Relaxed structures: Fm-3m TaC(100) on I-42d ZnSnSb2(100)

8 cells of TaC(100) on 1 of ZnSnSb2(100), with [011] along [010]; the film is strained by +0.1% and −0.2% in the plane and +0.2% along its normal. The learned potential PET-MAD placed the film on the substrate, for up to three pairs of terminations. DFT then relaxed up to 6 Å on each side of the interface, with the rest of the substrate held and the rest of the film rigid, and the same atoms of each slab alone.

The interface (48 C, 28 Sb, 14 Sn, 48 Ta and 14 Zn atoms), relaxed in r2SCAN+rVV10:
152
Lattice="6.2872 0 0 0 12.6159 0 0 0 48" pbc="T T F"
Sb 1.197 2.341 6.736
Sb 5.503 4.49 6.777
Sn 3.279 3.416 8.411
Sn 0.525 6.521 8.481
Zn 0.417 0.639 8.568
Zn 2.335 8.564 8.861
Sb 1.504 11.023 9.651
Sb 4.619 7.722 9.904
Sb 4.748 1.572 9.986
Sb 1.657 4.729 10.322
Zn 6.251 3.111 11.523
Sn 6.218 9.465 11.479
Sn 3.087 12.535 11.521
Zn 3.195 6.328 11.608
Sb 4.715 4.731 12.94
Sb 1.404 1.577 13.108
Sb 1.74 7.885 13.108
Sb 4.715 11.039 13.276
Zn 0 0 14.68
Sn 3.144 3.154 14.68
Sn 0 6.308 14.68
Zn 3.144 9.462 14.68
Sb 1.572 11.039 16.083
Sb 4.884 1.577 16.251
Sb 4.547 7.885 16.251
Sb 1.572 4.731 16.42
Sn 3.144 0 17.823
Zn 0 3.154 17.823
Zn 3.144 6.308 17.823
Sn 0 9.462 17.823
Sb 4.715 4.731 19.227
Sb 1.404 1.577 19.395
Sb 1.74 7.885 19.395
Sb 4.715 11.039 19.563
Zn 0 0 20.967
Sn 3.144 3.154 20.967
Sn 0 6.308 20.967
Zn 3.144 9.462 20.967
Sb 1.572 11.039 22.37
Sb 4.884 1.577 22.539
Sb 4.547 7.885 22.539
Sb 1.572 4.731 22.707
Zn 6.279 3.133 24.093
Zn 3.031 6.398 24.104
Sn 0.067 9.437 24.088
Sn 3.215 12.541 24.116
Sb 4.722 4.825 25.465
Sb 1.453 1.527 25.641
Sb 1.616 7.858 25.813
Sb 4.759 10.917 25.93
Sn 3.029 3.368 27.181
Sn 5.405 7.215 27.174
Zn 0.414 12.444 27.343
Zn 3.266 9.223 27.432
Sb 0.431 4.622 27.774
Sb 4.312 0.791 27.879
C 1.305 11.105 29.998
C 1.307 1.658 30.071
C 4.463 1.668 30.105
C 1.329 4.821 30.113
C 4.432 4.822 30.119
C 1.302 7.952 30.082
C 4.452 7.959 30.123
C 4.46 11.097 30.129
Ta 2.856 0.033 30.221
Ta 6.059 0.04 30.216
Ta 2.878 3.24 30.225
Ta 6.024 3.229 30.236
Ta 6.005 6.433 30.226
Ta 2.879 9.529 30.194
Ta 2.884 6.407 30.277
Ta 6.015 9.54 30.259
C 2.876 9.537 32.338
C 6.017 9.545 32.336
C 2.878 0.075 32.353
C 6.022 0.072 32.363
Ta 1.311 1.652 32.373
Ta 4.445 1.656 32.365
C 2.875 3.231 32.362
C 6.022 3.223 32.359
Ta 1.298 4.795 32.369
Ta 4.451 4.79 32.379
C 2.874 6.381 32.35
C 6.017 6.39 32.37
Ta 1.307 7.978 32.397
Ta 4.44 7.965 32.392
Ta 1.314 11.117 32.398
Ta 4.435 11.113 32.381
Ta 2.88 0.076 34.567
Ta 6.023 0.078 34.572
C 1.306 1.651 34.614
C 4.454 1.652 34.607
Ta 2.876 3.232 34.559
Ta 6.024 3.233 34.566
C 1.306 4.812 34.612
C 4.45 4.81 34.617
Ta 2.875 6.388 34.563
Ta 6.021 6.384 34.572
C 1.305 7.962 34.62
C 4.45 7.966 34.62
Ta 2.877 9.542 34.573
Ta 6.025 9.542 34.559
C 1.306 11.117 34.615
C 4.451 11.118 34.618
C 2.878 0.078 36.83
C 6.022 0.078 36.83
Ta 1.307 1.655 36.83
Ta 4.45 1.655 36.83
C 2.878 3.232 36.83
C 6.022 3.232 36.83
Ta 1.307 4.809 36.83
Ta 4.45 4.809 36.83
C 2.878 6.386 36.83
C 6.022 6.386 36.83
Ta 1.307 7.963 36.83
Ta 4.45 7.963 36.83
C 2.878 9.54 36.83
C 6.022 9.54 36.83
Ta 1.307 11.117 36.83
Ta 4.45 11.117 36.83
Ta 2.879 0.078 39.002
Ta 6.022 0.078 39.002
Ta 2.879 3.232 39.002
Ta 6.022 3.232 39.002
Ta 2.879 6.386 39.002
Ta 6.022 6.386 39.002
Ta 2.879 9.54 39.002
Ta 6.022 9.54 39.002
C 1.307 1.655 39.08
C 4.451 1.655 39.08
C 1.307 4.809 39.08
C 4.451 4.809 39.08
C 1.307 7.963 39.08
C 4.451 7.963 39.08
C 1.307 11.117 39.08
C 4.451 11.117 39.08
Ta 1.311 1.659 41.139
Ta 4.455 1.659 41.139
Ta 1.311 4.813 41.139
Ta 4.455 4.813 41.139
Ta 1.311 7.967 41.139
Ta 4.455 7.967 41.139
Ta 1.311 11.121 41.139
Ta 4.455 11.121 41.139
C 2.882 0.08 41.362
C 6.026 0.08 41.362
C 2.882 3.234 41.362
C 6.026 3.234 41.362
C 2.882 6.388 41.362
C 6.026 6.388 41.362
C 2.882 9.542 41.362
C 6.026 9.542 41.362

The strained slab of Fm-3m TaC(100) alone (48 C and 48 Ta atoms), relaxed in r2SCAN+rVV10:
96
Lattice="6.2872 0 0 0 12.6159 0 0 0 25.6" pbc="T T F"
C 1.319 1.662 7.148
C 4.463 1.662 7.148
C 1.319 4.816 7.148
C 4.463 4.816 7.148
C 1.319 7.97 7.148
C 4.463 7.97 7.148
C 1.319 11.124 7.148
C 4.463 11.124 7.148
Ta 2.891 0.085 7.354
Ta 6.035 0.085 7.354
Ta 2.891 3.239 7.354
Ta 6.035 3.239 7.354
Ta 2.891 6.393 7.354
Ta 6.035 6.393 7.354
Ta 2.891 9.547 7.354
Ta 6.035 9.547 7.354
C 2.891 0.085 9.425
C 6.035 0.085 9.425
C 2.891 3.239 9.425
C 6.035 3.239 9.425
C 2.891 6.393 9.425
C 6.035 6.393 9.425
C 2.891 9.547 9.425
C 6.035 9.547 9.425
Ta 1.319 1.662 9.48
Ta 4.463 1.662 9.48
Ta 1.319 4.816 9.48
Ta 4.463 4.816 9.48
Ta 1.319 7.97 9.48
Ta 4.463 7.97 9.48
Ta 1.319 11.124 9.48
Ta 4.463 11.124 9.48
Ta 2.891 0.086 11.64
Ta 6.034 0.086 11.64
Ta 2.891 3.24 11.64
Ta 6.034 3.24 11.64
Ta 2.891 6.394 11.64
Ta 6.034 6.394 11.64
Ta 2.891 9.548 11.64
Ta 6.034 9.548 11.64
C 1.319 1.663 11.7
C 4.463 1.663 11.7
C 1.319 4.816 11.7
C 4.463 4.816 11.7
C 1.319 7.971 11.7
C 4.463 7.971 11.7
C 1.319 11.125 11.7
C 4.463 11.125 11.7
C 2.891 0.085 13.91
C 6.034 0.085 13.91
Ta 1.319 1.662 13.91
Ta 4.463 1.662 13.91
C 2.891 3.239 13.91
C 6.034 3.239 13.91
Ta 1.319 4.816 13.91
Ta 4.463 4.816 13.91
C 2.891 6.393 13.91
C 6.034 6.393 13.91
Ta 1.319 7.97 13.91
Ta 4.463 7.97 13.91
C 2.891 9.547 13.91
C 6.034 9.547 13.91
Ta 1.319 11.124 13.91
Ta 4.463 11.124 13.91
Ta 2.891 0.085 16.082
Ta 6.035 0.085 16.082
Ta 2.891 3.239 16.082
Ta 6.035 3.239 16.082
Ta 2.891 6.393 16.082
Ta 6.035 6.393 16.082
Ta 2.891 9.547 16.082
Ta 6.035 9.547 16.082
C 1.32 1.663 16.161
C 4.463 1.663 16.161
C 1.32 4.817 16.161
C 4.463 4.817 16.161
C 1.32 7.971 16.161
C 4.463 7.971 16.161
C 1.32 11.125 16.161
C 4.463 11.125 16.161
Ta 1.323 1.666 18.219
Ta 4.467 1.666 18.219
Ta 1.323 4.82 18.219
Ta 4.467 4.82 18.219
Ta 1.323 7.974 18.219
Ta 4.467 7.974 18.219
Ta 1.323 11.128 18.219
Ta 4.467 11.128 18.219
C 2.895 0.088 18.442
C 6.038 0.088 18.442
C 2.895 3.242 18.442
C 6.038 3.242 18.442
C 2.895 6.396 18.442
C 6.038 6.396 18.442
C 2.895 9.55 18.442
C 6.038 9.55 18.442
